Relaxed structures from a DFT study of Cr on Ga's site in Ga2O3 (C2/m)

They can include metastable forms and reference structures, such as a clean host or a free molecule. Learned potentials proposed many of the starting structures, and made any amorphous part.

A periodic cell (CrGa67O102, net moment 3 μB), relaxed in DD-r2SCAN (26.5% exact exchange):
170
Lattice="-3.3153 -4.5262 -11.2031 -1.3831 -12.0698 5.6015 -10.7797 6.0349 -5.6015" pbc="T T T"
Ga -13.403 1.509 -15.156
O -12.95 -4.527 -13.392
O -12.95 -1.509 -13.394
O -12.949 1.509 -13.394
Ga -10.09 0 -12.852
Ga -10.09 -3.017 -12.85
O -9.105 -4.526 -12.566
O -9.105 -1.508 -12.568
Ga -13.292 -6.035 -12.239
Ga -13.292 -3.017 -12.241
Ga -13.291 0 -12.242
O -11.418 -6.035 -11.561
O -5.337 -4.526 -11.56
O -11.419 -3.018 -11.562
O -11.419 0 -11.563
O -13.458 -7.544 -10.844
O -7.377 -6.035 -10.844
O -13.459 -4.528 -10.846
O -7.378 -3.017 -10.842
O -13.459 -1.509 -10.846
Ga -11.585 -10.561 -10.164
Ga -11.585 -7.544 -10.164
Ga -5.504 -6.035 -10.164
Ga -11.585 -4.527 -10.165
Ga -5.505 -3.018 -10.164
Ga -11.585 -1.509 -10.164
Ga -11.584 1.509 -10.167
O -9.69 -7.543 -9.839
O -3.608 -6.035 -9.84
O -9.69 -4.525 -9.838
O -9.691 -1.509 -9.843
O -9.689 1.507 -9.838
Ga -8.704 -9.052 -9.553
Ga -8.705 -6.034 -9.554
Ga -8.705 -3.015 -9.546
Ga -8.705 -0.003 -9.547
O -11.926 -12.07 -9.013
O -11.927 -9.052 -9.013
O -5.845 -7.544 -9.013
O -11.927 -6.035 -9.013
O -5.845 -4.527 -9.012
O -11.933 -3.02 -9.017
O -5.844 -1.509 -9.013
O -11.933 0.003 -9.017
O -11.927 3.018 -9.014
O -8.251 -12.07 -7.79
O -8.251 -9.053 -7.791
O -8.25 -6.037 -7.792
O -8.252 -3.019 -7.786
O -8.252 0.001 -7.786
Ga -11.473 -9.052 -7.251
Ga -5.392 -7.544 -7.25
Ga -11.474 -6.035 -7.25
Ga -11.478 -3.019 -7.255
Ga -5.391 -1.509 -7.252
Ga -11.478 0.001 -7.255
Ga -11.474 3.018 -7.251
Ga -5.394 -13.579 -7.25
Ga -5.393 -10.561 -7.25
Ga -5.392 -4.526 -7.25
O -4.408 -12.07 -6.966
O -10.489 -10.561 -6.965
O -4.407 -9.053 -6.965
O -10.488 -7.544 -6.965
O -4.407 -6.035 -6.965
O -10.49 -4.526 -6.965
O -4.407 -3.018 -6.965
O -10.501 -1.508 -6.983
O -10.49 1.509 -6.965
O -10.489 4.527 -6.965
Ga -8.594 -13.578 -6.636
Ga -8.594 -10.562 -6.638
Ga -8.592 -7.545 -6.639
Ga -8.593 -4.529 -6.644
Ga -2.511 -3.018 -6.64
Cr -8.592 -1.509 -6.585
Ga -8.593 1.512 -6.644
O -6.72 -13.578 -5.959
O -6.72 -10.561 -5.959
O -12.801 -9.052 -5.96
O -6.719 -7.544 -5.959
O -12.801 -6.035 -5.959
O -6.719 -4.526 -5.957
O -6.707 -1.509 -5.952
O -6.719 1.508 -5.958
O -8.761 -12.07 -5.24
O -8.759 -9.052 -5.243
O -8.759 -6.035 -5.244
O -2.678 -4.525 -5.245
O -8.758 -3.02 -5.239
O -2.677 -1.509 -5.244
O -8.758 0.003 -5.239
O -8.759 3.017 -5.244
Ga -6.887 -12.069 -4.562
Ga -6.886 -9.053 -4.562
Ga -12.967 -7.543 -4.563
Ga -6.885 -6.036 -4.563
Ga -6.878 -3.021 -4.557
Ga -6.878 0.004 -4.557
Ga -6.886 3.018 -4.563
O -4.991 -15.087 -4.238
O -4.991 -12.07 -4.238
O -4.99 -9.053 -4.237
O -11.072 -7.544 -4.238
O -4.989 -6.035 -4.237
O -11.072 -4.527 -4.238
O -4.986 -3.019 -4.234
O -11.07 -1.509 -4.243
O -4.986 0.001 -4.234
O -11.072 1.509 -4.238
Ga -4.007 -13.579 -3.952
Ga -4.005 -10.561 -3.952
Ga -10.088 -9.054 -3.953
Ga -4.005 -7.544 -3.952
Ga -10.086 -6.036 -3.953
Ga -4.001 -4.528 -3.951
Ga -4.002 -1.509 -3.951
Ga -10.087 3.018 -3.953
Ga -10.09 -3.019 -3.949
Ga -10.09 0.001 -3.949
O -7.228 -10.561 -3.411
O -7.228 -7.543 -3.411
O -7.227 -4.527 -3.41
O -7.225 -1.509 -3.411
O -7.227 1.51 -3.41
O -3.553 -13.579 -2.19
O -3.553 -10.561 -2.189
O -9.634 -9.05 -2.191
O -3.553 -7.544 -2.189
O -9.634 -6.034 -2.19
O -3.552 -4.527 -2.188
O -9.634 -3.017 -2.188
O -3.552 -1.508 -2.188
O -3.552 1.51 -2.187
Ga -6.775 -10.561 -1.648
Ga -6.775 -7.544 -1.649
Ga -6.775 -4.527 -1.647
Ga -6.775 -1.509 -1.648
O -5.79 -12.069 -1.363
O -5.79 -9.052 -1.363
O -5.79 -6.035 -1.362
O -11.872 -4.526 -1.364
O -5.79 -3.017 -1.363
Ga -3.894 -12.07 -1.038
Ga -3.895 -9.053 -1.037
Ga -9.976 -7.543 -1.038
Ga -3.895 -6.035 -1.037
Ga -9.977 -4.526 -1.037
Ga -3.894 -3.017 -1.037
Ga -3.895 0.001 -1.036
O -2.023 -9.054 -0.358
O -8.103 -7.543 -0.358
O -2.023 -6.034 -0.357
O -8.103 -4.526 -0.357
O -2.022 -3.017 -0.357
O -4.061 -10.561 0.359
O -4.061 -7.544 0.359
O -10.143 -6.035 0.358
O -4.062 -4.526 0.359
Ga -2.188 -10.561 1.038
Ga -2.188 -7.544 1.037
Ga -2.189 -4.526 1.038
O -6.373 -9.052 1.365
O -6.374 -6.035 1.364
Ga -5.386 -10.559 1.652
Ga -5.389 -7.543 1.651
O -2.53 -12.069 2.19
O -2.528 -9.052 2.19
O -2.528 -6.036 2.19
Ga -2.078 -12.069 3.953

A periodic cell (CrGa67O102, charge +2, net moment 1 μB), relaxed in r2SCAN:
170
Lattice="-3.3555 -4.5596 -11.2827 -1.3864 -12.1589 5.6413 -10.8701 6.0794 -5.6413" pbc="T T T"
Ga -13.531 -1.513 -15.256
Ga -13.494 1.512 -15.25
O -13.067 -4.555 -13.475
O -13.062 -1.519 -13.481
O -13.034 1.512 -13.478
Ga -10.173 -3.039 -12.929
Ga -10.185 0.005 -12.94
O -9.189 -4.567 -12.607
O -9.19 -1.514 -12.596
Ga -13.425 -6.079 -12.329
Ga -13.444 -3.035 -12.342
Ga -13.42 0.001 -12.33
O -11.505 -6.04 -11.629
O -5.423 -4.519 -11.646
O -11.519 -3.04 -11.621
O -11.506 -0.039 -11.619
O -13.556 -7.574 -10.925
O -7.441 -6.056 -10.943
O -13.609 -4.552 -10.922
O -7.536 -3.039 -10.801
Ga -11.762 -4.543 -10.256
Ga -11.763 -1.533 -10.252
Ga -11.679 -10.628 -10.233
Ga -11.664 -7.586 -10.244
Ga -5.549 -6.079 -10.239
Ga -5.478 -3.041 -10.221
Ga -11.673 1.511 -10.236
O -9.749 -7.568 -9.916
O -3.648 -6.067 -9.904
O -9.678 -4.451 -9.863
O -9.679 -1.622 -9.857
O -9.756 1.494 -9.902
Ga -8.777 -9.111 -9.631
Ga -8.712 -6.098 -9.602
Cr -8.734 -3.037 -9.59
Ga -8.717 0.026 -9.591
O -12.032 -12.152 -9.068
O -12.021 -9.098 -9.083
O -5.939 -7.585 -9.083
O -11.972 -6.045 -9.086
O -5.915 -4.546 -9.086
O -12.01 -3.039 -9.077
O -5.918 -1.537 -9.082
O -11.974 -0.032 -9.082
O -12.022 3.025 -9.077
O -8.331 -3.036 -7.955
O -8.305 -12.128 -7.874
O -8.311 -9.108 -7.856
O -8.319 -6.059 -7.828
O -8.318 -0.008 -7.817
Ga -5.447 -13.684 -7.304
Ga -5.462 -10.64 -7.308
Ga -11.567 -9.113 -7.306
Ga -5.464 -7.594 -7.308
Ga -11.565 -6.074 -7.295
Ga -5.438 -4.558 -7.308
Ga -11.579 -3.035 -7.291
Ga -5.432 -1.522 -7.306
Ga -11.564 0.003 -7.293
Ga -11.565 3.043 -7.301
O -4.467 -12.16 -7.014
O -10.576 -10.636 -7.015
O -4.476 -9.116 -7.022
O -10.573 -7.592 -7.015
O -4.459 -6.08 -7.022
O -10.555 -4.546 -7.043
O -4.437 -3.042 -7.025
O -10.553 -1.526 -7.041
O -10.573 1.521 -7.007
O -10.581 4.567 -7.002
Ga -8.659 -13.619 -6.76
Ga -8.671 -10.618 -6.7
Ga -8.671 -7.613 -6.683
Ga -2.522 -3.042 -6.691
Ga -8.669 1.549 -6.67
Ga -8.698 -4.621 -6.589
Ga -8.696 -1.447 -6.581
O -6.816 -13.722 -6.004
O -6.795 -10.653 -5.997
O -12.895 -9.132 -5.994
O -6.795 -7.592 -5.996
O -12.898 -6.072 -5.997
O -6.805 -4.534 -6.028
O -6.797 -1.537 -6.02
O -6.781 1.513 -5.983
O -8.834 -12.183 -5.293
O -8.843 -9.125 -5.284
O -2.738 -7.61 -5.284
O -8.845 -6.086 -5.26
O -2.691 -4.581 -5.282
O -8.85 -3.033 -5.324
O -2.692 -1.527 -5.293
O -8.832 3.044 -5.271
O -8.84 0.015 -5.248
Ga -6.946 -12.164 -4.593
Ga -6.967 -9.129 -4.584
Ga -13.071 -7.605 -4.588
Ga -6.949 -6.095 -4.575
Ga -6.928 -3.041 -4.602
Ga -6.935 0.018 -4.572
Ga -6.942 3.051 -4.583
O -4.992 -15.199 -4.26
O -5.046 -12.177 -4.267
O -5.066 -9.129 -4.267
O -11.166 -7.603 -4.26
O -5.048 -6.079 -4.279
O -11.158 -4.558 -4.276
O -5.028 -3.053 -4.288
O -11.162 -1.518 -4.281
O -11.175 1.532 -4.259
O -5.029 -0.008 -4.248
Ga -4.011 -13.671 -3.973
Ga -4.078 -10.644 -3.973
Ga -10.174 -9.119 -3.971
Ga -4.081 -7.609 -3.978
Ga -10.187 -6.084 -3.952
Ga -4.036 -4.572 -3.989
Ga -10.178 -3.036 -3.974
Ga -4.036 -1.536 -4.009
Ga -10.198 0.011 -3.956
O -7.305 -4.554 -3.452
O -7.325 -10.658 -3.429
O -7.311 -7.608 -3.428
O -7.29 -1.52 -3.445
O -7.281 1.528 -3.413
O -3.547 -13.675 -2.203
O -3.571 -10.644 -2.211
O -9.703 -9.113 -2.199
O -3.569 -7.612 -2.22
O -9.696 -6.073 -2.193
O -3.557 -4.58 -2.22
O -9.693 -3.028 -2.207
O -3.557 -1.558 -2.236
O -3.625 1.516 -2.173
Ga -6.836 -10.645 -1.656
Ga -6.833 -7.605 -1.657
Ga -6.827 -4.564 -1.675
Ga -6.828 -1.527 -1.669
O -5.836 -12.163 -1.369
O -5.841 -9.127 -1.371
O -5.834 -6.084 -1.392
O -11.959 -4.553 -1.365
O -5.829 -3.043 -1.391
Ga -3.93 -9.125 -1.053
Ga -3.922 -6.094 -1.061
Ga -3.919 -3.073 -1.065
Ga -3.913 -0.068 -1.121
Ga -3.919 -12.16 -1.047
Ga -10.051 -7.59 -1.036
Ga -10.043 -4.55 -1.042
O -2.037 -9.121 -0.357
O -2.033 -6.085 -0.363
O -8.154 -4.54 -0.361
O -2.039 -3.028 -0.36
O -8.161 -7.6 -0.347
O -4.09 -7.601 0.342
O -4.089 -4.558 0.344
O -4.093 -10.643 0.362
O -10.204 -6.071 0.363
Ga -2.206 -10.642 1.05
Ga -2.21 -7.599 1.048
Ga -2.211 -4.556 1.047
O -6.418 -9.116 1.401
O -6.418 -6.064 1.364
Ga -5.43 -7.585 1.632
Ga -5.427 -10.639 1.66
O -2.56 -12.159 2.212
O -2.567 -9.123 2.208
O -2.561 -6.078 2.199
Ga -2.08 -12.151 3.983

A periodic cell (CrGa67O102, charge +1, net moment 2 μB), relaxed in r2SCAN:
170
Lattice="-3.3555 -4.5596 -11.2827 -1.3864 -12.1589 5.6413 -10.8701 6.0794 -5.6413" pbc="T T T"
Ga -13.531 -1.513 -15.25
Ga -13.524 1.524 -15.257
O -13.053 -4.558 -13.489
O -13.058 -1.517 -13.48
O -13.062 1.523 -13.481
Ga -10.189 -3.041 -12.947
Ga -10.187 0.001 -12.942
O -9.194 -4.56 -12.664
O -9.196 -1.522 -12.653
Ga -13.407 -6.078 -12.324
Ga -13.415 -3.038 -12.326
Ga -13.414 0.004 -12.325
O -11.517 -6.074 -11.643
O -5.391 -4.559 -11.641
O -11.521 -3.039 -11.636
O -11.52 0.001 -11.631
O -13.573 -7.594 -10.925
O -7.446 -6.081 -10.931
O -13.574 -4.554 -10.921
O -7.446 -3.039 -10.931
O -13.581 -1.518 -10.917
Ga -11.69 -10.635 -10.231
Ga -11.683 -7.598 -10.235
Ga -5.56 -6.075 -10.235
Ga -11.683 -4.559 -10.238
Ga -5.554 -3.04 -10.243
Ga -11.698 -1.52 -10.245
Ga -11.683 1.52 -10.233
O -9.772 -7.599 -9.911
O -3.651 -6.074 -9.902
O -9.769 -4.555 -9.894
O -9.788 -1.522 -9.897
O -9.767 1.512 -9.881
Ga -8.785 -0.012 -9.652
Ga -8.784 -9.122 -9.625
Ga -8.777 -6.082 -9.624
Ga -8.784 -3.034 -9.646
O -12.044 -12.156 -9.072
O -12.038 -9.115 -9.075
O -5.911 -7.595 -9.077
O -12.032 -6.074 -9.078
O -5.927 -4.55 -9.075
O -12.022 -3.03 -9.067
O -5.926 -1.52 -9.08
O -12.019 -0.012 -9.063
O -12.03 3.035 -9.074
O -8.317 -12.161 -7.852
O -8.312 -9.12 -7.851
O -8.31 -6.071 -7.849
O -8.348 -2.973 -7.837
O -8.354 -0.078 -7.831
Ga -5.438 -13.678 -7.302
Ga -5.443 -10.637 -7.301
Ga -11.567 -9.119 -7.303
Ga -5.446 -7.597 -7.303
Ga -11.566 -6.084 -7.305
Ga -5.441 -4.557 -7.307
Ga -11.581 -3.06 -7.3
Ga -5.438 -1.52 -7.318
Ga -11.583 0.017 -7.294
Ga -11.567 3.042 -7.301
O -4.445 -12.156 -7.022
O -10.579 -10.641 -7.007
O -4.452 -9.117 -7.017
O -10.571 -7.599 -7.017
O -4.455 -6.076 -7.012
O -10.565 -4.557 -7.022
O -4.455 -3.034 -7.006
O -10.526 -1.522 -6.981
O -10.565 1.514 -7.018
O -10.573 4.558 -7.012
Ga -8.665 -13.682 -6.702
Ga -8.666 -10.639 -6.697
Ga -8.664 -7.603 -6.694
Ga -8.666 -4.576 -6.68
Ga -2.535 -3.037 -6.684
Cr -8.693 -1.512 -6.683
Ga -8.671 1.544 -6.664
O -6.777 -13.68 -6.002
O -6.781 -10.643 -5.998
O -12.9 -9.122 -5.993
O -6.783 -7.595 -5.999
O -12.899 -6.075 -6
O -6.792 -4.535 -6.008
O -6.834 -1.517 -6.033
O -6.793 1.496 -6.008
O -8.832 -12.166 -5.288
O -8.833 -9.121 -5.286
O -8.834 -6.07 -5.284
O -2.703 -4.562 -5.275
O -8.846 -3 -5.316
O -2.698 -1.52 -5.282
O -8.848 -0.026 -5.31
O -8.837 3.034 -5.275
Ga -6.941 -12.161 -4.602
Ga -6.953 -9.125 -4.592
Ga -13.066 -7.602 -4.592
Ga -6.951 -6.088 -4.59
Ga -6.938 -3.05 -4.587
Ga -6.937 0.01 -4.586
Ga -6.948 3.049 -4.586
O -5.036 -15.195 -4.26
O -5.036 -12.16 -4.262
O -5.045 -9.123 -4.263
O -11.155 -7.602 -4.263
O -5.045 -6.076 -4.267
O -11.153 -4.556 -4.277
O -5.036 -3.037 -4.276
O -11.162 -1.518 -4.291
O -5.035 -0.006 -4.276
O -11.159 1.522 -4.274
Ga -4.037 -13.677 -3.977
Ga -4.044 -10.639 -3.978
Ga -10.161 -9.12 -3.976
Ga -4.056 -7.599 -3.978
Ga -10.168 -6.08 -3.974
Ga -4.045 -4.56 -3.979
Ga -10.177 -3.034 -3.973
Ga -4.033 -1.522 -3.98
Ga -10.181 0.001 -3.97
O -7.296 -1.52 -3.453
O -7.319 -10.651 -3.432
O -7.308 -7.605 -3.435
O -7.314 -4.557 -3.442
O -7.31 1.517 -3.44
O -3.573 -13.677 -2.203
O -3.574 -10.637 -2.204
O -9.699 -9.129 -2.199
O -3.579 -7.6 -2.206
O -9.697 -6.078 -2.203
O -3.571 -4.564 -2.208
O -9.695 -3.035 -2.209
O -3.57 -1.524 -2.208
O -3.574 1.514 -2.211
Ga -6.828 -10.641 -1.665
Ga -6.836 -7.601 -1.662
Ga -6.836 -4.56 -1.665
Ga -6.83 -1.522 -1.67
O -5.842 -12.163 -1.367
O -5.843 -9.121 -1.373
O -5.844 -6.08 -1.382
O -11.959 -4.559 -1.376
O -5.837 -3.042 -1.389
Ga -3.925 -3.044 -1.05
Ga -3.924 -0.005 -1.054
Ga -3.92 -12.159 -1.046
Ga -3.931 -9.118 -1.048
Ga -10.052 -7.593 -1.045
Ga -3.935 -6.081 -1.049
Ga -10.052 -4.557 -1.045
O -2.03 -9.11 -0.36
O -8.17 -7.606 -0.354
O -2.033 -6.09 -0.358
O -8.167 -4.557 -0.357
O -2.033 -3.046 -0.358
O -4.087 -10.637 0.357
O -4.095 -7.602 0.358
O -10.22 -6.079 0.361
O -4.09 -4.565 0.354
Ga -2.2 -10.643 1.051
Ga -2.215 -7.599 1.055
Ga -2.206 -4.554 1.051
O -6.428 -9.126 1.374
O -6.424 -6.081 1.374
Ga -5.426 -10.642 1.657
Ga -5.436 -7.603 1.659
O -2.545 -12.161 2.207
O -2.547 -9.121 2.205
O -2.55 -6.077 2.205
Ga -2.082 -12.159 3.982

A periodic cell (CrGa67O102, net moment 3 μB), relaxed in r2SCAN:
170
Lattice="-3.3555 -4.5596 -11.2827 -1.3864 -12.1589 5.6413 -10.8701 6.0794 -5.6413" pbc="T T T"
Ga -13.526 1.52 -15.261
O -13.058 -4.56 -13.487
O -13.058 -1.52 -13.488
O -13.058 1.52 -13.488
Ga -10.185 -3.039 -12.943
Ga -10.185 0 -12.945
O -9.192 -4.559 -12.657
O -9.192 -1.519 -12.659
Ga -13.411 -6.08 -12.328
Ga -13.41 -3.04 -12.329
Ga -13.41 0 -12.33
O -11.521 -6.08 -11.64
O -5.393 -4.559 -11.64
O -11.522 -3.04 -11.642
O -11.521 0 -11.642
O -13.577 -7.599 -10.924
O -7.448 -6.079 -10.924
O -13.577 -4.561 -10.925
O -7.45 -3.039 -10.921
O -13.577 -1.52 -10.926
Ga -11.687 -10.639 -10.235
Ga -11.687 -7.599 -10.235
Ga -5.559 -6.08 -10.235
Ga -11.687 -4.56 -10.236
Ga -5.56 -3.04 -10.235
Ga -11.688 -1.52 -10.235
Ga -11.686 1.52 -10.237
O -9.777 -7.599 -9.907
O -3.648 -6.079 -9.908
O -9.777 -4.558 -9.904
O -9.778 -1.52 -9.911
O -9.776 1.517 -9.905
Ga -8.784 -9.119 -9.619
Ga -8.785 -6.078 -9.62
Ga -8.784 -3.036 -9.61
Ga -8.784 -0.004 -9.611
O -12.039 -12.159 -9.078
O -12.04 -9.119 -9.077
O -5.91 -7.6 -9.078
O -12.04 -6.08 -9.078
O -5.912 -4.56 -9.077
O -12.045 -3.042 -9.081
O -5.911 -1.52 -9.078
O -12.045 0.002 -9.081
O -12.04 3.04 -9.078
O -8.316 -12.159 -7.844
O -8.316 -9.12 -7.845
O -8.315 -6.081 -7.847
O -8.317 -3.037 -7.838
O -8.317 -0.003 -7.839
Ga -5.445 -13.679 -7.304
Ga -5.444 -10.639 -7.304
Ga -11.571 -9.119 -7.304
Ga -5.443 -7.599 -7.304
Ga -11.571 -6.079 -7.304
Ga -5.443 -4.559 -7.304
Ga -11.574 -3.04 -7.308
Ga -5.445 -1.52 -7.306
Ga -11.574 0.001 -7.308
Ga -11.572 3.04 -7.305
O -4.451 -12.159 -7.018
O -10.579 -10.639 -7.016
O -4.451 -9.12 -7.017
O -10.578 -7.599 -7.017
O -4.45 -6.079 -7.017
O -10.579 -4.559 -7.016
O -4.451 -3.039 -7.017
O -10.587 -1.52 -7.034
O -10.58 1.52 -7.017
O -10.579 4.56 -7.017
Ga -8.67 -13.678 -6.684
Ga -8.669 -10.64 -6.686
Ga -8.668 -7.6 -6.688
Ga -8.668 -4.562 -6.691
Ga -2.54 -3.04 -6.688
Ga -8.668 1.522 -6.691
Cr -8.666 -1.52 -6.634
O -6.779 -13.679 -5.999
O -6.779 -10.639 -5.999
O -12.907 -9.119 -6
O -6.778 -7.6 -5.999
O -12.907 -6.08 -6
O -6.778 -4.559 -5.997
O -6.77 -1.52 -5.993
O -6.778 1.52 -5.998
O -8.836 -12.159 -5.28
O -8.834 -9.119 -5.283
O -8.834 -6.079 -5.283
O -2.706 -4.559 -5.285
O -8.832 -3.042 -5.28
O -2.705 -1.52 -5.283
O -8.832 0.002 -5.28
O -8.834 3.039 -5.284
Ga -6.946 -12.159 -4.594
Ga -6.945 -9.119 -4.594
Ga -13.073 -7.599 -4.595
Ga -6.944 -6.08 -4.595
Ga -6.937 -3.043 -4.589
Ga -6.937 0.004 -4.589
Ga -6.945 3.041 -4.595
O -5.035 -15.199 -4.266
O -5.035 -12.159 -4.266
O -5.034 -9.12 -4.265
O -11.162 -7.6 -4.266
O -5.034 -6.08 -4.265
O -11.162 -4.561 -4.266
O -5.03 -3.04 -4.263
O -11.161 -1.52 -4.272
O -5.03 0.001 -4.263
O -11.162 1.52 -4.267
Ga -4.043 -13.679 -3.978
Ga -4.042 -10.639 -3.978
Ga -10.171 -9.121 -3.979
Ga -4.041 -7.6 -3.978
Ga -10.169 -6.081 -3.978
Ga -4.038 -4.561 -3.977
Ga -10.172 -3.041 -3.976
Ga -4.038 -1.52 -3.976
Ga -10.172 0 -3.976
Ga -10.17 3.04 -3.979
O -7.298 -10.639 -3.435
O -7.297 -7.599 -3.436
O -7.297 -4.56 -3.435
O -7.295 -1.52 -3.436
O -7.297 1.521 -3.435
O -3.574 -13.679 -2.205
O -3.575 -10.64 -2.204
O -9.701 -9.118 -2.206
O -3.574 -7.6 -2.204
O -9.702 -6.079 -2.205
O -3.573 -4.56 -2.203
O -9.702 -3.04 -2.204
O -3.573 -1.519 -2.203
O -3.573 1.521 -2.202
Ga -6.83 -10.639 -1.662
Ga -6.829 -7.6 -1.663
Ga -6.829 -4.56 -1.661
Ga -6.83 -1.52 -1.662
O -5.837 -12.159 -1.375
O -5.837 -9.119 -1.375
O -5.836 -6.08 -1.375
O -11.965 -4.559 -1.376
O -5.837 -3.04 -1.375
Ga -3.927 -12.159 -1.047
Ga -3.927 -9.12 -1.046
Ga -10.055 -7.599 -1.047
Ga -3.926 -6.08 -1.046
Ga -10.055 -4.56 -1.046
Ga -3.926 -3.04 -1.046
Ga -3.927 0.001 -1.044
O -2.037 -9.12 -0.358
O -8.165 -7.599 -0.358
O -2.037 -6.079 -0.358
O -8.166 -4.56 -0.358
O -2.037 -3.039 -0.358
O -4.092 -10.639 0.359
O -4.093 -7.599 0.359
O -10.221 -6.079 0.358
O -4.093 -4.559 0.359
Ga -2.203 -10.639 1.046
Ga -2.203 -7.6 1.045
Ga -2.203 -4.56 1.046
O -6.42 -9.119 1.376
O -6.421 -6.079 1.376
Ga -5.425 -10.637 1.666
Ga -5.428 -7.599 1.665
O -2.555 -12.158 2.205
O -2.554 -9.119 2.205
O -2.554 -6.08 2.205
Ga -2.089 -12.159 3.979
